Relaxed structures from a DFT study of an O vacancy near the interface of SiO2 on the polar faces of 4H-SiC

They can include metastable forms and reference structures, such as a clean host or a free molecule. Learned potentials proposed many of the starting structures, and made any amorphous part.

A periodic cell (C182H16O125Si240, charge +2), relaxed in HSE06:
563
Lattice="10.6704 11.089 0 -11.524 11.089 0 -0.8096 0.6209 25.9901" pbc="T T T"
C 4.06 4.622 0.524
C 3.629 15.722 0.515
C 3.163 7.617 0.63
C 2.736 18.711 0.637
C 0.967 5.296 0.733
C -4.943 6.86 0.713
C 6.15 6.857 0.71
C -2.822 9.025 0.716
C 8.266 9.031 0.706
C -3.562 12.129 0.742
C 7.533 12.132 0.744
C -6.59 12.712 0.658
C 4.503 12.723 0.656
C 0.539 16.387 0.732
C 1.885 2.377 0.774
C -1.085 3.049 0.803
C -1.914 6.065 0.816
C 0.181 8.286 0.813
C -5.795 9.811 0.793
C 5.301 9.814 0.79
C -8.783 10.558 0.769
C 2.313 10.557 0.768
C -0.676 11.202 0.777
C 10.42 11.202 0.777
C 1.458 13.468 0.774
C -1.512 14.141 0.799
C -4.493 14.975 0.789
C 6.603 14.977 0.789
C -2.347 17.154 0.821
C -0.249 19.377 0.812
Si 2.749 5.845 1.182
Si 3.198 13.984 1.249
Si 2.321 16.941 1.185
Si -6.224 8.082 1.345
Si 4.871 8.082 1.34
Si -4.066 10.321 1.285
Si 7.029 10.325 1.285
Si -7.899 13.977 1.251
Si -5.789 16.214 1.309
Si 5.31 16.216 1.308
Si 0.605 3.575 1.4
Si -2.361 4.317 1.403
Si -0.227 6.58 1.448
Si -3.244 7.316 1.364
Si 1.893 8.812 1.353
Si -1.115 9.495 1.391
Si -7.066 11.037 1.375
Si 4.032 11.04 1.371
Si -10.069 11.749 1.394
Si 1.032 11.749 1.395
Si -4.929 13.26 1.362
Si 6.169 13.263 1.363
Si 0.179 14.667 1.4
Si -2.793 15.407 1.407
Si -0.657 17.673 1.447
Si -3.677 18.411 1.358
Si 1.462 19.907 1.355
Si -1.549 20.589 1.385
Si -1.896 12.452 1.512
Si 9.202 12.452 1.512
C 2.75 5.839 3.131
C 2.322 16.93 3.129
C -3.222 7.316 3.242
C -6.221 8.069 3.224
C 4.875 8.07 3.221
C 1.905 8.802 3.237
C -4.064 10.309 3.198
C 7.032 10.311 3.199
C -7.064 11.032 3.249
C 4.034 11.035 3.246
C -4.93 13.236 3.243
C 6.166 13.239 3.244
C -7.903 13.982 3.172
C 3.194 13.986 3.169
C -5.797 16.198 3.204
C 5.3 16.199 3.203
C -3.651 18.407 3.238
C 1.476 19.892 3.238
C 0.619 3.607 3.274
C -2.362 4.356 3.272
C -0.222 6.569 3.298
C -1.097 9.519 3.267
C -10.057 11.755 3.27
C 1.041 11.754 3.268
C -1.922 12.475 3.341
C 9.175 12.476 3.344
C 0.191 14.696 3.271
C -2.79 15.443 3.273
C -0.651 17.659 3.295
C -1.527 20.609 3.264
Si 2.341 4.123 3.828
Si 4.446 6.339 3.828
Si -4.507 8.569 3.841
Si 6.589 8.571 3.839
Si -6.215 14.473 3.849
Si 4.883 14.474 3.849
Si 1.914 15.213 3.827
Si 4.02 17.428 3.829
Si 0.21 1.894 3.929
Si -0.652 4.842 3.9
Si -3.659 5.592 3.862
Si 1.497 7.069 3.857
Si -1.516 7.801 3.895
Si -7.492 9.304 3.871
Si 3.606 9.305 3.869
Si 0.619 10.023 3.886
Si -2.372 10.747 3.905
Si 8.724 10.75 3.906
Si -5.354 11.514 3.867
Si 5.743 11.517 3.867
Si -8.341 12.264 3.864
Si 2.758 12.266 3.862
Si -0.216 12.982 3.927
Si -3.228 13.719 3.897
Si 7.871 13.721 3.898
Si -1.08 15.932 3.898
Si -4.088 16.683 3.86
Si 1.069 18.16 3.855
Si -1.945 18.893 3.892
Si 0.189 21.113 3.886
C 2.345 4.124 5.738
C 4.454 6.343 5.73
C -4.507 8.564 5.738
C 6.589 8.566 5.737
C -6.21 14.468 5.747
C 4.887 14.469 5.746
C 1.918 15.214 5.734
C -4.082 16.685 5.748
C 4.028 17.431 5.73
C 1.068 18.161 5.747
C 0.202 1.897 5.801
C -0.653 4.848 5.776
C -3.654 5.594 5.751
C 1.495 7.072 5.751
C -1.511 7.805 5.775
C -7.489 9.302 5.762
C 3.608 9.304 5.761
C 0.623 10.027 5.777
C -2.373 10.752 5.782
C 8.725 10.755 5.784
C -5.353 11.503 5.756
C 5.743 11.506 5.757
C -8.339 12.26 5.764
C 2.758 12.262 5.76
C -0.225 12.985 5.797
C -3.227 13.719 5.773
C 7.871 13.721 5.776
C -1.081 15.937 5.772
C -1.939 18.896 5.771
C 0.195 21.118 5.778
Si 0.643 3.628 6.384
Si -2.367 4.36 6.378
Si 2.764 5.843 6.384
Si -0.213 6.577 6.374
Si -3.231 7.326 6.365
Si -6.211 8.065 6.371
Si 4.886 8.067 6.37
Si 1.909 8.797 6.39
Si -1.085 9.529 6.4
Si -4.081 10.275 6.396
Si 7.016 10.278 6.396
Si -7.059 11.024 6.39
Si 4.038 11.026 6.39
Si -10.041 11.757 6.406
Si 1.057 11.755 6.402
Si -1.944 12.482 6.384
Si 9.154 12.485 6.39
Si -4.938 13.224 6.376
Si 6.16 13.227 6.379
Si -7.91 13.98 6.388
Si 3.188 13.981 6.386
Si 0.216 14.717 6.378
Si -2.796 15.449 6.371
Si -5.794 16.2 6.359
Si 5.304 16.199 6.362
Si 2.338 16.932 6.381
Si -0.642 17.667 6.368
Si -3.659 18.417 6.36
Si 1.482 19.886 6.389
Si -1.513 20.621 6.399
C -5.367 5.113 8.244
C -3.232 7.333 8.24
C -2.791 15.447 8.248
C -5.795 16.202 8.242
C -0.635 17.672 8.242
C -3.66 18.425 8.235
C 0.65 3.631 8.262
C -2.36 4.359 8.257
C 2.763 5.842 8.283
C -0.207 6.583 8.251
C -6.207 8.064 8.265
C 4.89 8.066 8.266
C -9.187 8.798 8.278
C 1.911 8.798 8.281
C -1.082 9.534 8.284
C -4.08 10.279 8.286
C 7.018 10.284 8.286
C -7.059 11.02 8.286
C 4.037 11.023 8.285
C -10.041 11.761 8.295
C 1.057 11.758 8.29
C -1.944 12.478 8.255
C 9.156 12.485 8.263
C -4.94 13.214 8.257
C 6.158 13.218 8.261
C -7.907 13.975 8.288
C 3.191 13.976 8.282
C 0.222 14.717 8.254
C 2.336 16.931 8.277
C -1.51 20.626 8.283
Si -1.93 6.117 8.827
Si -1.479 14.194 8.839
Si -4.53 14.946 8.828
Si 6.571 14.949 8.836
Si -2.358 17.207 8.817
Si -1.047 3.109 8.857
Si 1.057 5.347 8.913
Si -4.929 6.832 8.887
Si -7.905 7.566 8.911
Si 3.192 7.567 8.914
Si 0.203 8.302 8.901
Si -2.798 9.047 8.902
Si -5.785 9.783 8.919
Si 5.313 9.789 8.916
Si -8.762 10.524 8.913
Si 2.336 10.523 8.913
Si -11.757 11.268 8.907
Si -0.659 11.265 8.902
Si -3.647 12.006 8.91
Si 7.453 12.011 8.914
Si -6.637 12.739 8.934
Si 4.46 12.743 8.936
Si -9.612 13.492 8.925
Si 1.488 13.489 8.917
Si -7.485 15.698 8.914
Si 3.611 15.698 8.913
Si 0.63 16.436 8.903
Si -5.355 17.922 8.883
Si -0.226 19.391 8.896
Si -3.224 20.138 8.899
C -1.027 3.101 10.723
C -1.927 6.125 10.676
C -1.467 14.181 10.697
C -4.538 14.935 10.679
C 6.567 14.942 10.688
C -2.358 17.213 10.665
C 1.059 5.346 10.827
C -4.926 6.832 10.784
C -7.9 7.568 10.816
C 3.199 7.569 10.822
C 0.2 8.297 10.793
C -2.798 9.047 10.798
C -5.784 9.783 10.824
C 5.315 9.792 10.819
C -8.766 10.526 10.801
C 2.333 10.524 10.804
C -11.76 11.276 10.799
C -0.662 11.273 10.792
C -3.642 12.01 10.82
C 7.46 12.018 10.824
C -9.612 13.502 10.834
C 1.488 13.496 10.82
C -7.478 15.698 10.824
C 3.617 15.699 10.819
C 0.629 16.432 10.811
C -5.352 17.921 10.783
C -0.229 19.386 10.785
C -3.225 20.137 10.795
C -6.637 12.736 10.863
C 4.46 12.743 10.864
Si -2.355 4.359 11.096
Si -2.786 15.444 11.069
Si -5.32 5.095 11.384
Si 2.77 5.843 11.446
Si -0.253 6.565 11.399
Si -3.211 7.301 11.386
Si 4.909 8.071 11.446
Si -9.197 8.8 11.408
Si 1.902 8.8 11.418
Si -1.08 9.544 11.39
Si -4.075 10.28 11.437
Si 7.026 10.288 11.431
Si -10.049 11.765 11.405
Si 1.049 11.765 11.4
Si -1.932 12.512 11.435
Si -4.913 13.251 11.44
Si 6.186 13.259 11.444
Si 0.184 14.708 11.434
Si -5.742 16.182 11.377
Si 2.341 16.933 11.442
Si -0.68 17.653 11.385
Si -3.635 18.392 11.38
Si -1.506 20.633 11.388
Si -1.5 1.432 11.451
Si 0.623 3.631 11.478
Si -6.192 8.06 11.458
Si -7.071 10.996 11.472
Si 4.026 11.005 11.472
Si -7.916 13.985 11.483
Si 3.179 13.991 11.49
C -2.34 4.344 12.821
C -2.778 15.426 12.792
C -5.274 5.084 13.267
C -0.277 6.537 13.304
C -3.192 7.271 13.284
C -9.217 8.796 13.281
C 1.885 8.794 13.302
C -1.078 9.559 13.261
C -4.077 10.282 13.332
C 7.026 10.292 13.322
C -10.046 11.769 13.265
C 1.051 11.766 13.261
C -5.695 16.169 13.273
C 2.358 16.946 13.347
C -0.71 17.621 13.289
C -3.616 18.36 13.282
C -1.505 20.648 13.259
C -1.501 1.466 13.427
C 2.797 5.858 13.358
C -6.176 8.054 13.404
C 4.929 8.073 13.385
C -7.074 10.976 13.398
C 4.023 10.99 13.399
C -1.937 12.536 13.407
C -4.894 13.265 13.385
C 6.202 13.276 13.376
C -7.927 13.995 13.437
C 0.146 14.708 13.381
C 0.604 3.648 13.485
C 3.159 14.011 13.454
Si -3.454 5.44 13.791
Si -1.498 7.818 13.842
Si -3.147 13.961 13.843
Si -1.307 15.872 13.805
Si -3.857 16.526 13.773
Si -1.922 18.907 13.845
Si -2.734 2.888 13.873
Si -0.896 4.803 13.862
Si -6.544 6.296 13.911
Si 4.56 6.323 13.867
Si 1.43 7.068 13.895
Si 6.673 8.54 13.948
Si -10.477 10.044 13.872
Si 0.618 10.047 13.879
Si -2.365 10.777 13.92
Si 8.738 10.789 13.912
Si -6.182 14.489 13.925
Si 4.924 14.507 13.95
Si 0.997 18.161 13.878
Si 0.235 1.878 14.006
Si -4.431 8.526 13.958
Si -7.543 9.211 14.021
Si 3.566 9.232 14.017
Si -5.357 11.515 13.965
Si 5.747 11.533 13.954
Si -8.36 12.226 13.952
Si 2.731 12.242 13.959
Si -0.206 12.963 13.97
Si 1.82 15.281 14.016
Si 2.33 4.191 14.07
C -2.379 4.414 15.138
C -2.734 15.46 15.094
H 0.83 18.236 15.324
H 1.297 7.089 15.353
O -6.337 6.154 15.546
O 4.783 6.217 15.514
O -1.551 7.952 15.474
O -10.424 10.203 15.519
O 0.663 10.216 15.527
O 8.741 10.542 15.544
O -1.99 19.049 15.481
O -4.102 8.571 15.592
O 6.992 8.586 15.585
O -7.786 8.939 15.642
O 3.355 8.969 15.648
O -2.359 10.526 15.558
O -5.494 11.547 15.591
O 5.623 11.568 15.573
O -8.568 12.115 15.586
O 2.499 12.132 15.592
O -0.042 12.751 15.64
O -6.138 14.705 15.585
O 5.071 14.716 15.585
O 1.535 15.559 15.637
O 0.432 1.649 15.667
O 2.41 4.443 15.762
Si -2.603 9.011 16.114
Si -3.036 20.127 16.107
H -2.407 4.455 16.223
Si -9.99 11.616 16.208
Si 1.067 11.649 16.2
H -2.688 15.478 16.175
Si -6.092 16.105 16.347
Si 4.728 15.996 16.507
H -1.227 13.065 17.047
O -4.687 16.419 17.017
H -0.732 1.748 17.056
O 2.518 6.801 17.145
Si -8.055 8.232 17.085
Si 3.133 8.32 17.115
Si 5.767 11.933 17.12
Si 1.944 16.22 17.056
O 1.979 17.827 17.07
Si 2.633 5.212 17.156
Si -5.376 11.834 17.154
O 7.014 12.936 17.296
O -4.147 12.868 17.353
O 3.415 15.651 17.395
O -4.868 5.277 17.649
O -2.339 8.96 17.686
O 4.445 12.67 17.714
O -7.2 16.058 17.655
O -2.797 20.119 17.684
O -6.606 8.168 17.783
O 4.597 8.219 17.791
O -9.859 11.462 17.809
O 1.15 11.52 17.81
O -6.697 12.583 17.767
O -1.094 1.582 17.935
O -5.123 10.417 17.898
O 5.992 10.527 17.894
O -1.55 13.102 17.958
O -9.059 9.056 18.052
O 2.147 9.168 18.076
O 1.036 15.69 18.309
O 1.846 4.562 18.39
Si 8.164 13.27 18.378
Si -3.051 13.372 18.411
Si -3.92 16.399 18.455
O -2.407 3.797 18.564
Si -5.556 9.031 18.628
O -2.895 17.618 18.59
O -2.14 6.486 18.728
Si 5.526 9.201 18.675
O -3.235 14.974 18.71
Si -2.723 7.987 18.911
Si -9.625 10.289 18.926
Si 1.445 10.359 18.925
Si -3.189 19.188 18.93
O -4.333 8.043 18.969
Si 4.108 13.36 19.134
Si -5.274 5.098 19.243
O 6.771 8.334 19.187
Si -7.125 13.154 19.215
O 2.526 13.703 19.265
Si -6.611 16.123 19.337
O -8.704 13.452 19.36
Si -2.456 5.099 19.521
O 4.979 14.647 19.474
O -5.139 16.708 19.483
O 0.029 9.986 19.605
O -6.432 14.564 19.602
Si 1.468 14.836 19.603
Si 1.842 3.595 19.715
H -6.325 6.012 19.683
O 7.711 12.53 19.746
O -0.354 21.139 19.676
O -3.347 12.556 19.78
H 3.944 5.875 20.004
O -6.224 9.441 20.029
O 4.684 9.605 19.97
O 0.378 3.085 20.109
O -3.938 5.3 20.128
O -8.569 10.58 20.148
O 2.398 10.77 20.189
O 0.096 14.079 20.181
O -2.355 19.578 20.229
O -2.121 8.618 20.26
O -6.543 12.129 20.288
O 4.489 12.29 20.265
O -1.423 4.875 20.736
Si -7.037 10.645 20.698
Si 3.957 10.835 20.686
Si -1.009 9.644 20.792
Si -1.427 20.761 20.816
O 1.962 15.74 20.871
O 2.409 4.45 20.991
Si 8.193 12.212 21.248
Si -0.616 3.597 21.308
O 9.172 10.915 21.267
O -1.807 10.982 21.301
Si -2.901 12.165 21.262
Si -0.673 14.259 21.534
O -1.606 2.41 21.718
O -2.02 13.524 21.739
O 1.056 6.588 21.768
O 0.55 17.752 21.752
O -0.214 8.945 22.01
O -0.67 20.109 22.092
Si 1.611 5.135 22.244
O -6.584 10.598 22.248
O 4.436 10.733 22.225
O -4.2 11.963 22.188
O 6.87 11.993 22.167
Si 1.254 16.374 22.18
O 0.343 4.137 22.514
O -0.004 15.275 22.526
Si 0.213 7.577 22.747
Si -0.258 18.727 22.786
Si -5.5 11.479 23.086
Si 5.587 11.53 23.065
O -1.121 6.774 23.22
O -1.568 17.857 23.218
O 2.113 16.602 23.501
O 2.49 5.409 23.564
O -6.322 12.633 23.815
O 4.803 12.681 23.852
O 1.173 7.892 24.01
O 0.732 18.984 24.034
O -2.276 4.46 24.13
O -2.677 15.533 24.107
O 3.641 14.787 24.223
O -1.341 2.038 24.333
O -6.026 5.992 24.322
O -7.168 8.18 24.285
O -4.427 8.248 24.297
O 3.937 8.2 24.278
O -8.738 10.11 24.342
O 2.353 10.106 24.34
O -4.926 10.65 24.322
O 6.138 10.635 24.274
O -11.108 11.25 24.349
O -0.006 11.273 24.332
O -1.762 13.123 24.321
O -7.359 14.778 24.253
O -6.477 17.089 24.312
O -4.853 19.331 24.299
O -2.833 21.481 24.349
O -2.389 10.38 24.35
O -8.899 12.669 24.379
O 2.198 12.661 24.369
Si -1.514 5.872 24.498
Si -1.948 16.959 24.507
Si -7.845 16.237 24.644
Si 3.256 16.265 24.634
Si -5.782 7.514 24.84
Si 5.309 7.515 24.836
Si -8.66 8.562 24.784
Si 2.438 8.555 24.772
Si 7.298 9.679 24.843
Si -7.443 13.28 24.767
Si 3.645 13.295 24.769
Si -3.777 9.663 24.861
Si -9.609 11.323 24.921
Si 1.493 11.318 24.923
Si -1.469 11.626 24.916
Si 9.622 11.635 24.907
Si -2.303 3.12 25.074
Si -2.729 14.206 25.077
O -0.105 5.669 25.312
O -0.531 16.762 25.306
O -2.548 6.768 25.372
O -4.069 13.219 25.351
O 7.024 13.222 25.359
O -2.996 17.83 25.374
H 0.993 3.008 25.67
H -0.65 8.858 25.709
H -6.638 10.442 25.692
H 4.464 10.446 25.688
H 0.57 14.095 25.67
H -5.273 15.586 25.685
H 5.829 15.586 25.685
H -1.079 19.957 25.708
